Relaxed structures: I41/amd WB(001) on Pm-3m ThRh3(100)

9 cells of WB(001) on 5 of ThRh3(100), with [100] along [012]; the film is strained by −2.3% and −2.3% in the plane and +2.1% along its normal. The learned potential PET-MAD placed the film on the substrate, for up to three pairs of terminations. DFT then relaxed up to 6 Å on each side of the interface, with the rest of the substrate held and the rest of the film rigid, and the same atoms of each slab alone.

The interface (54 B, 45 Rh, 15 Th and 54 W atoms), relaxed in r2SCAN+rVV10:
168
Lattice="4.0949 8.1897 0 -8.1897 4.0949 0 0 0 38.4" pbc="T T F"
Th -8.187 4.094 7.438
Th -4.092 4.094 7.438
Th 0.003 4.094 7.438
Th -4.092 8.189 7.438
Th 0.003 8.189 7.438
Rh -2.045 2.041 7.618
Rh -6.139 6.136 7.618
Rh -2.045 6.136 7.618
Rh 2.05 6.136 7.618
Rh -2.045 10.231 7.618
Rh -4.093 2.049 9.481
Rh 0.001 2.049 9.481
Rh -6.141 4.091 9.48
Rh -2.046 4.091 9.48
Rh -4.093 6.144 9.481
Rh 0.001 6.144 9.481
Rh -6.141 8.185 9.48
Rh -2.046 8.185 9.48
Rh 2.049 8.185 9.48
Rh -4.093 10.239 9.481
Th -0.001 0 11.532
Th -4.096 4.095 11.532
Th -0.001 4.095 11.532
Th -4.096 8.19 11.532
Th -0.001 8.19 11.532
Rh -2.047 2.049 11.552
Rh -6.142 6.144 11.552
Rh -2.047 6.144 11.552
Rh 2.048 6.144 11.552
Rh -2.047 10.239 11.552
Rh -0.001 2.049 13.562
Rh -6.177 4.084 13.589
Rh -2.015 4.11 13.589
Rh 2.023 4.142 13.577
Rh -4.106 6.177 13.592
Rh 0.046 6.169 13.576
Rh 2.07 8.147 13.577
Rh -2.048 8.192 13.561
Rh -4.142 10.214 13.576
Rh 0.01 10.205 13.592
Rh -1.944 1.993 15.457
Th -4.096 4.097 15.525
Rh -6.248 6.202 15.455
Rh -1.985 6.25 15.454
Rh -2.113 10.134 15.454
Th -0.12 4.17 15.707
Rh 2.046 6.145 15.665
Th -4.171 8.07 15.709
Th 0.073 8.315 15.709
Th -3.977 12.215 15.708
Rh 1.924 4.123 17.702
Rh 0.022 6.28 17.697
Rh 2.167 8.17 17.702
Rh -4.123 10.108 17.697
Rh -0.004 2.053 17.839
Rh -2.552 2.902 17.796
Rh -5.644 5.299 17.797
Rh -2.898 5.652 17.791
Rh -2.05 8.196 17.849
Rh -1.204 10.74 17.791
B -4.098 4.101 18.82
B -1.329 2.727 19.464
B -6.867 5.478 19.464
B -2.723 6.865 19.476
B -1.379 9.528 19.476
B -0.011 5.433 19.582
B -5.424 8.191 19.588
B 1.323 8.204 19.588
B -4.091 10.961 19.58
W 2.044 6.149 19.913
W -3.443 2.02 20.041
W -6.184 3.441 20.037
W -2.012 4.763 20.036
W -4.753 6.185 20.04
W -0.708 0.668 20.096
W 0.701 3.442 20.096
W -0.667 7.49 20.1
W -3.434 8.904 20.1
W -4.098 4.103 21.788
W -1.376 2.729 21.854
W -6.821 5.476 21.854
W 0.001 5.47 21.903
W -2.728 6.818 21.867
W -5.465 8.202 21.905
W 1.363 8.193 21.905
W -1.374 9.577 21.867
W -4.102 10.925 21.903
B -0.68 0.693 22.587
B -3.415 2.053 22.563
B -6.151 3.428 22.561
B 0.673 3.417 22.587
B -2.046 4.777 22.561
B 2.044 6.15 22.597
B -4.781 6.152 22.563
B -0.689 7.518 22.583
B -3.413 8.876 22.583
B -0.003 2.055 23.624
B -2.74 3.421 23.603
B -5.457 4.784 23.603
B -1.371 6.149 23.637
B -4.091 7.509 23.639
B -0.011 8.886 23.639
B -2.731 10.246 23.637
B 1.361 4.788 23.66
B 2.728 7.512 23.66
W -4.776 2.753 24.346
W -3.42 5.452 24.346
W -2.052 1.382 24.357
W -7.498 4.113 24.358
W -0.699 4.092 24.358
W -6.144 6.824 24.357
W 0.675 6.836 24.378
W -2.051 8.197 24.367
W -4.777 9.559 24.378
W -0.003 2.055 26.171
W -2.733 3.42 26.171
W -5.463 4.785 26.171
W 1.361 4.785 26.171
W -1.368 6.15 26.171
W -4.098 7.515 26.171
W 2.726 7.515 26.171
W -0.003 8.88 26.171
W -2.733 10.245 26.171
B -2.051 1.373 26.89
B -4.781 2.738 26.89
B -7.511 4.103 26.89
B -0.686 4.103 26.89
B -3.416 5.468 26.89
B -6.146 6.833 26.89
B 0.679 6.833 26.89
B -2.051 8.198 26.89
B -4.781 9.563 26.89
B -0.687 0.691 27.972
B -3.417 2.056 27.972
B -6.147 3.421 27.972
B 0.678 3.421 27.972
B -2.052 4.785 27.972
B -4.782 6.151 27.972
B 2.043 6.151 27.972
B -0.687 7.516 27.972
B -3.417 8.88 27.972
W -1.369 2.738 28.634
W -4.099 4.103 28.634
W -6.829 5.468 28.634
W -0.004 5.468 28.634
W -2.734 6.832 28.634
W -5.463 8.197 28.634
W 1.361 8.197 28.634
W -1.369 9.562 28.634
W -4.099 10.927 28.634
W -0.687 0.688 30.49
W -3.417 2.053 30.49
W -6.147 3.418 30.49
W 0.678 3.418 30.49
W -2.052 4.783 30.49
W -4.782 6.148 30.49
W 2.043 6.148 30.49
W -0.687 7.513 30.49
W -3.417 8.878 30.49
B -1.369 2.736 30.989
B -4.099 4.1 30.989
B -6.829 5.465 30.989
B -0.004 5.465 30.989
B -2.734 6.83 30.989
B -5.464 8.195 30.989
B 1.36 8.195 30.989
B -1.369 9.56 30.989
B -4.099 10.925 30.989

The strained slab of I41/amd WB(001) alone (54 B and 54 W atoms), relaxed in r2SCAN+rVV10:
108
Lattice="4.0949 8.1897 0 -8.1897 4.0949 0 0 0 25.6" pbc="T T F"
B -1.373 2.747 7.077
B -4.103 4.112 7.077
B -6.833 5.476 7.077
B -0.008 5.476 7.077
B -2.738 6.841 7.077
B -5.468 8.206 7.077
B 1.357 8.206 7.077
B -1.373 9.571 7.077
B -4.103 10.936 7.077
W -0.69 0.699 7.571
W -3.42 2.064 7.571
W -6.15 3.429 7.571
W 0.675 3.429 7.571
W -2.055 4.794 7.571
W -4.785 6.159 7.571
W 2.04 6.159 7.571
W -0.69 7.524 7.571
W -3.42 8.889 7.571
W -1.373 2.747 9.41
W -4.103 4.112 9.41
W -6.833 5.477 9.41
W -0.008 5.477 9.41
W -2.738 6.842 9.41
W -5.468 8.207 9.41
W 1.357 8.206 9.41
W -1.373 9.572 9.41
W -4.103 10.936 9.41
B -0.69 0.699 10.106
B -3.42 2.064 10.106
B -6.15 3.429 10.106
B 0.675 3.429 10.106
B -2.055 4.794 10.106
B -4.785 6.159 10.106
B 2.039 6.159 10.106
B -0.69 7.524 10.106
B -3.42 8.889 10.106
B -0.008 2.064 11.166
B -2.738 3.429 11.166
B -5.468 4.794 11.166
B 1.357 4.794 11.166
B -1.373 6.159 11.166
B -4.103 7.524 11.166
B 2.722 7.524 11.166
B -0.008 8.889 11.166
B -2.738 10.254 11.166
W -2.055 1.382 11.881
W -4.785 2.747 11.881
W -7.515 4.112 11.881
W -0.69 4.112 11.881
W -3.42 5.476 11.881
W -6.15 6.841 11.881
W 0.674 6.841 11.881
W -2.055 8.206 11.881
W -4.785 9.571 11.881
W -0.008 2.064 13.701
W -2.738 3.429 13.701
W -5.468 4.794 13.701
W 1.357 4.794 13.701
W -1.373 6.159 13.701
W -4.103 7.524 13.701
W 2.722 7.524 13.701
W -0.008 8.889 13.701
W -2.738 10.254 13.701
B -2.055 1.382 14.42
B -4.785 2.747 14.42
B -7.515 4.112 14.42
B -0.69 4.112 14.42
B -3.42 5.477 14.42
B -6.15 6.842 14.42
B 0.675 6.842 14.42
B -2.055 8.207 14.42
B -4.785 9.572 14.42
B -0.692 0.7 15.502
B -3.422 2.065 15.502
B -6.152 3.43 15.502
B 0.673 3.43 15.502
B -2.057 4.795 15.502
B -4.787 6.16 15.502
B 2.038 6.16 15.502
B -0.692 7.525 15.502
B -3.422 8.89 15.502
W -1.373 2.747 16.164
W -4.103 4.112 16.164
W -6.833 5.477 16.164
W -0.008 5.477 16.164
W -2.738 6.842 16.164
W -5.468 8.207 16.164
W 1.357 8.207 16.164
W -1.373 9.572 16.164
W -4.103 10.937 16.164
W -0.691 0.698 18.02
W -3.421 2.062 18.02
W -6.151 3.427 18.02
W 0.673 3.427 18.02
W -2.056 4.792 18.02
W -4.786 6.157 18.02
W 2.038 6.157 18.02
W -0.691 7.522 18.02
W -3.421 8.887 18.02
B -1.374 2.745 18.519
B -4.104 4.11 18.519
B -6.834 5.475 18.519
B -0.009 5.475 18.519
B -2.739 6.84 18.519
B -5.469 8.204 18.519
B 1.356 8.204 18.519
B -1.374 9.569 18.519
B -4.104 10.934 18.519
